Relaxed surfaces of Ba2Sr2CuAsS3 (P63/mmc)

Miller indices refer to the conventional cell with roughly a = 4.4 Å, c = 30.6 Å. A slab's termination, or an adsorbate's site, needn't be the most stable one. Unless it was free, the lattice is the bulk crystal's, which may come from another functional.

A (1 1 -2 16) slab (16 As, 32 Ba, 16 Cu, 48 S and 32 Sr atoms), relaxed in r2SCAN with the first 72 atoms held:
144
Lattice="7.5571 0 0 0 46.454 0 0 0 26.1649" pbc="T T F"
Sr 0 10.502 10.779
Sr 0 33.728 10.779
S 3.779 1.918 10.923
Ba 5.038 4.824 10.926
S 6.298 7.731 10.93
As 1.26 13.531 10.923
Cu 6.298 13.531 10.923
S 6.298 19.332 10.916
Ba 5.038 22.239 10.92
S 3.779 25.145 10.923
Ba 2.519 28.051 10.926
S 1.26 30.958 10.93
Cu 1.26 36.758 10.923
As 6.298 36.758 10.923
S 1.26 42.559 10.916
Ba 2.519 45.466 10.92
Sr 0 16.561 11.067
Sr 0 39.788 11.067
Sr 3.779 8.862 12.219
Sr 3.779 32.089 12.219
S 0 0.279 12.363
Ba 1.26 3.185 12.366
S 2.519 6.092 12.37
Cu 2.519 11.892 12.363
As 5.038 11.892 12.363
S 2.519 17.693 12.355
Ba 1.26 20.6 12.36
S 0 23.506 12.363
Ba 6.298 26.412 12.366
S 5.038 29.319 12.37
As 2.519 35.119 12.363
Cu 5.038 35.119 12.363
S 5.038 40.92 12.355
Ba 6.298 43.827 12.36
Sr 3.779 14.922 12.507
Sr 3.779 38.149 12.507
Sr 0 7.223 13.658
Sr 0 30.45 13.658
Ba 5.038 1.546 13.805
S 6.298 4.453 13.809
As 1.26 10.253 13.802
Cu 6.298 10.253 13.802
S 6.298 16.053 13.795
Ba 5.038 18.961 13.799
S 3.779 21.867 13.802
Ba 2.519 24.772 13.805
S 1.26 27.68 13.809
Cu 1.26 33.48 13.802
As 6.298 33.48 13.802
S 1.26 39.28 13.795
Ba 2.519 42.188 13.799
S 3.779 45.094 13.802
Sr 0 13.283 13.946
Sr 0 36.51 13.946
Sr 3.779 5.584 15.098
Sr 3.779 28.811 15.098
S 2.519 2.814 15.249
Cu 2.519 8.614 15.242
As 5.038 8.614 15.242
S 2.519 14.414 15.234
Ba 1.26 17.322 15.239
S 0 20.227 15.242
Ba 6.298 23.133 15.245
S 5.038 26.041 15.249
As 2.519 31.841 15.242
Cu 5.038 31.841 15.242
S 5.038 37.641 15.234
Ba 6.298 40.549 15.239
S 0 43.454 15.242
Ba 1.26 46.36 15.245
Sr 3.779 11.644 15.386
Sr 3.779 34.871 15.386
Ba 2.416 2.475 8.148
S 3.703 5.358 8.147
Ba 4.922 8.245 8.14
S 6.208 11.049 8.147
Sr 7.416 13.68 8.051
As 1.185 16.81 8.072
Ba 5.141 25.702 8.148
S 3.854 28.585 8.147
Ba 2.635 31.472 8.14
S 1.349 34.276 8.147
Sr 0.141 36.907 8.051
As 6.372 40.037 8.072
S 6.39 22.723 8.169
S 1.167 45.95 8.169
Cu 6.478 16.452 8.367
Sr 0.073 19.927 8.354
Cu 1.079 39.679 8.367
Sr 7.484 43.154 8.354
Cu 2.428 15.127 9.412
Cu 5.129 38.354 9.412
Ba 6.324 0.664 9.526
S 0.043 3.587 9.526
Ba 1.288 6.499 9.538
S 2.548 9.385 9.542
Sr 3.821 12.091 9.454
As 4.905 15.12 9.488
S 2.476 20.928 9.544
Ba 1.233 23.891 9.526
S 7.514 26.814 9.526
Ba 6.269 29.725 9.538
S 5.009 32.612 9.542
Sr 3.736 35.318 9.454
As 2.652 38.347 9.488
S 5.081 44.155 9.544
Sr 3.65 18.144 9.648
Sr 3.907 41.371 9.648
Sr 7.429 4.001 16.517
Sr 0.128 27.228 16.517
S 6.255 1.217 16.621
S 6.327 12.76 16.623
Ba 5.067 15.647 16.627
S 3.821 18.558 16.638
Ba 2.546 21.481 16.639
S 1.302 24.444 16.621
S 1.23 35.987 16.623
Ba 2.491 38.874 16.627
S 3.736 41.785 16.638
Ba 5.012 44.708 16.639
As 1.126 7.025 16.677
Sr 0.042 10.054 16.711
As 6.431 30.252 16.677
Sr 7.515 33.281 16.711
Cu 6.206 7.018 16.753
Cu 1.351 30.245 16.753
Sr 3.852 2.219 17.81
Cu 2.7 5.694 17.798
Sr 3.705 25.446 17.81
Cu 4.857 28.921 17.798
S 2.43 11.097 18.018
Ba 1.144 13.9 18.025
S 7.482 16.787 18.018
Ba 6.194 19.67 18.017
S 4.945 22.65 17.996
S 5.127 34.324 18.018
Ba 6.413 37.127 18.025
S 0.076 40.014 18.018
Ba 1.363 42.897 18.017
S 2.612 45.877 17.996
As 4.964 5.335 18.093
Sr 3.638 8.465 18.114
As 2.593 28.562 18.093
Sr 3.919 31.692 18.114

A (10-16) slab (8 As, 16 Ba, 8 Cu, 24 S and 16 Sr atoms), relaxed in r2SCAN with the first 29 atoms held:
72
Lattice="4.3631 0 0 0 38.1264 0 0 0 29.2233" pbc="T T F"
S 0 1.591 12.209
S 2.182 29.795 12.704
Ba 0 36.674 13.092
As 2.182 5.412 13.47
Cu 0 24.476 13.47
Sr 0 7.856 13.71
S 2.182 9.983 13.717
Sr 2.182 26.919 13.71
Ba 0 12.277 13.847
S 2.182 14.57 13.976
S 0 33.633 13.976
Ba 0 16.862 14.105
Sr 2.182 2.22 14.242
S 2.182 19.156 14.235
Sr 0 21.283 14.242
Cu 0 4.663 14.482
As 2.182 23.727 14.482
Ba 0 30.591 14.86
S 2.182 37.47 15.247
S 0 27.549 15.742
Ba 2.182 34.427 16.13
As 0 3.166 16.507
Cu 2.182 22.229 16.507
Sr 2.182 5.609 16.748
Sr 0 24.672 16.748
S 0 7.736 16.755
Ba 2.182 10.03 16.885
S 0 12.323 17.014
S 2.182 31.386 17.014
S 0 37.842 8.077
Ba 0 35.079 8.817
Ba 2.182 0.661 9.761
S 0 31.988 9.806
As 0 7.626 10.587
Sr 2.182 10.031 10.708
S 0 12.242 10.711
Cu 2.182 26.396 10.717
Ba 2.182 14.515 10.797
Sr 0 29.323 10.773
S 0 16.866 10.917
S 2.182 35.84 10.892
Ba 2.182 19.065 11.049
S 0 21.395 11.194
Sr 2.182 23.333 11.305
Sr 0 4.639 11.418
Cu 2.182 6.93 11.392
As 0 25.988 11.393
Ba 2.182 32.855 11.755
Sr 0 0.015 17.148
Ba 2.182 14.619 17.158
S 0 16.904 17.228
Sr 2.182 18.996 17.256
As 0 21.546 17.439
Cu 2.182 2.473 17.49
Ba 2.182 28.112 17.805
S 0 35.381 18.241
S 2.182 25.288 18.641
Ba 0 32.411 19.407
Cu 0 20.033 19.523
As 2.182 1.062 19.556
Sr 2.182 22.371 19.559
Sr 0 3.629 19.687
S 2.182 5.569 19.787
Ba 0 7.873 19.941
S 2.182 10.081 20.073
Sr 2.182 35.964 20.142
Cu 0 0.611 20.178
Ba 0 12.415 20.196
S 2.182 14.709 20.281
Sr 0 16.923 20.26
As 2.182 19.342 20.347
S 2.182 33.377 21.061

A (11-28) slab (12 As, 24 Ba, 12 Cu, 36 S and 24 Sr atoms), relaxed in r2SCAN:
108
Lattice="7.5571 0 0 0 35.2736 0 0 0 27.1711" pbc="T T F"
Ba 2.871 1.822 7.863
Ba 4.686 19.458 7.863
Sr 7.211 10.418 8.349
Sr 0.347 28.055 8.349
S 3.723 16.834 8.669
S 3.834 34.471 8.669
S 5.173 3.197 8.857
S 4.953 11.942 8.948
S 2.384 20.834 8.857
S 2.605 29.579 8.948
As 6.265 7.734 9.064
As 1.292 25.371 9.064
Cu 0.99 7.548 9.443
Cu 6.567 25.184 9.443
Ba 2.711 13.986 9.621
Ba 4.846 31.623 9.621
Ba 6.35 0.526 9.771
Sr 7.365 4.831 9.81
Ba 1.207 18.163 9.771
Sr 0.192 22.468 9.81
Sr 3.791 9.514 10.099
Sr 3.766 27.151 10.099
S 1.339 2.301 10.457
S 6.218 19.938 10.457
S 1.278 11.128 10.629
S 6.279 28.765 10.629
S 0.139 15.448 10.766
S 7.418 33.085 10.766
As 2.57 6.676 10.897
Cu 5.03 6.664 10.874
Cu 2.527 24.301 10.874
As 4.987 24.313 10.897
Sr 3.807 3.76 11.49
Ba 5.084 17.08 11.485
Sr 3.75 21.396 11.49
Ba 2.473 34.716 11.485
Ba 6.332 12.802 11.63
Ba 1.225 30.439 11.63
Sr 7.514 8.553 12.028
Sr 0.044 26.189 12.028
S 5.064 1.13 12.512
S 3.793 14.417 12.524
S 2.493 18.767 12.512
S 3.764 32.054 12.524
Cu 1.246 5.61 12.674
As 6.309 5.574 12.712
As 1.248 23.211 12.712
Cu 6.311 23.246 12.674
S 5.036 10.016 12.806
S 2.521 27.653 12.806
Sr 0.011 2.65 13.391
Sr 7.546 20.287 13.391
Ba 2.502 11.717 13.587
Ba 1.276 16.001 13.584
Ba 5.055 29.354 13.587
Ba 6.281 33.638 13.584
Sr 3.789 7.432 13.78
Sr 3.768 25.068 13.78
S 1.258 0.065 14.365
S 6.299 17.702 14.365
As 2.53 4.507 14.46
Cu 5.025 4.472 14.497
Cu 2.532 22.109 14.497
As 5.027 22.144 14.46
S 7.543 13.301 14.648
S 0.014 30.938 14.648
S 1.286 8.951 14.659
S 6.271 26.588 14.659
Sr 3.735 1.529 15.143
Sr 3.822 19.165 15.143
Ba 5.004 14.916 15.541
Ba 2.553 32.553 15.541
Sr 0.028 6.322 15.681
Ba 6.252 10.638 15.686
Sr 7.529 23.959 15.681
Ba 1.305 28.275 15.686
Cu 1.252 3.417 16.297
As 6.348 3.405 16.274
As 1.209 21.042 16.274
Cu 6.305 21.054 16.297
S 3.639 12.27 16.405
S 3.918 29.907 16.405
S 2.5 16.59 16.542
S 5.057 34.227 16.542
S 5.118 7.78 16.714
S 2.439 25.417 16.714
Sr 0.013 0.567 17.072
Sr 7.544 18.204 17.072
Sr 3.587 5.25 17.361
Ba 2.572 9.555 17.4
Sr 3.97 22.887 17.361
Ba 4.985 27.192 17.4
Ba 1.068 13.732 17.55
Ba 6.489 31.369 17.55
Cu 4.769 2.534 17.729
Cu 2.788 20.171 17.729
As 2.486 2.347 18.107
As 5.071 19.984 18.107
S 6.383 15.776 18.223
S 1.174 33.412 18.223
S 1.394 6.885 18.314
S 6.163 24.521 18.314
S 0.056 10.884 18.502
S 7.501 28.521 18.502
Sr 4.125 17.3 18.822
Sr 3.432 34.937 18.822
Ba 6.649 8.26 19.308
Ba 0.908 25.896 19.308

A (11-20) slab (10 As, 20 Ba, 10 Cu, 30 S and 20 Sr atoms), relaxed in r2SCAN with the first 18 atoms held:
90
Lattice="7.5571 0 0 0 30.6536 0 0 0 24.5261" pbc="T T F"
S 0 0 12.263
Ba 2.519 1.92 12.263
S 5.038 3.841 12.263
Sr 0 5.556 12.263
As 2.519 7.663 12.263
Cu 5.038 7.663 12.263
Sr 0 9.771 12.263
S 5.038 11.485 12.263
Ba 2.519 13.407 12.263
S 0 15.327 12.263
Ba 5.038 17.246 12.263
S 2.519 19.168 12.263
Sr 0 20.883 12.263
Cu 2.519 22.99 12.263
As 5.038 22.99 12.263
Sr 0 25.098 12.263
S 2.519 26.812 12.263
Ba 5.038 28.734 12.263
S 0 0 7.841
Ba 2.485 1.934 7.849
Ba 2.485 13.393 7.849
S 0 15.327 7.841
Ba 5.072 17.261 7.849
Ba 5.072 28.72 7.849
S 4.967 3.829 7.999
As 2.213 7.663 7.974
S 4.967 11.497 7.999
S 2.59 19.156 7.999
As 5.344 22.99 7.974
S 2.59 26.824 7.999
Sr 7.332 5.568 8.132
Sr 7.332 9.759 8.132
Sr 0.225 20.894 8.132
Sr 0.225 25.086 8.132
Cu 4.521 7.663 8.39
Cu 3.036 22.99 8.39
S 3.779 0 9.911
S 3.779 15.327 9.911
Ba 6.286 1.86 9.96
S 1.225 3.759 10.01
S 1.225 11.568 10.01
Ba 6.286 13.467 9.96
Ba 1.271 17.187 9.96
S 6.333 19.086 10.01
S 6.333 26.894 10.01
Ba 1.271 28.794 9.96
Sr 3.682 5.437 10.092
As 6.226 7.663 10.136
Sr 3.682 9.89 10.092
Sr 3.875 20.763 10.092
As 1.331 22.99 10.136
Sr 3.875 25.217 10.092
Cu 1.265 7.663 10.163
Cu 6.292 22.99 10.163
Sr 3.682 5.437 14.435
Cu 1.265 7.663 14.363
As 6.226 7.663 14.391
Sr 3.682 9.89 14.435
Sr 3.875 20.763 14.435
As 1.331 22.99 14.391
Cu 6.292 22.99 14.363
Sr 3.875 25.217 14.435
S 1.225 3.759 14.516
S 1.225 11.568 14.516
S 6.333 19.086 14.516
S 6.333 26.894 14.516
S 3.779 0 14.615
Ba 6.286 1.86 14.566
Ba 6.286 13.467 14.566
S 3.779 15.327 14.615
Ba 1.271 17.187 14.566
Ba 1.271 28.794 14.566
Cu 4.521 7.663 16.136
Cu 3.036 22.99 16.136
Sr 7.332 5.568 16.395
Sr 7.332 9.759 16.395
Sr 0.225 20.894 16.395
Sr 0.225 25.086 16.395
S 4.967 3.829 16.527
S 4.967 11.497 16.527
S 2.59 19.156 16.527
S 2.59 26.824 16.527
As 2.213 7.663 16.552
As 5.344 22.99 16.552
S 0 0 16.685
Ba 2.485 1.934 16.677
Ba 2.485 13.393 16.677
S 0 15.327 16.685
Ba 5.072 17.261 16.677
Ba 5.072 28.72 16.677
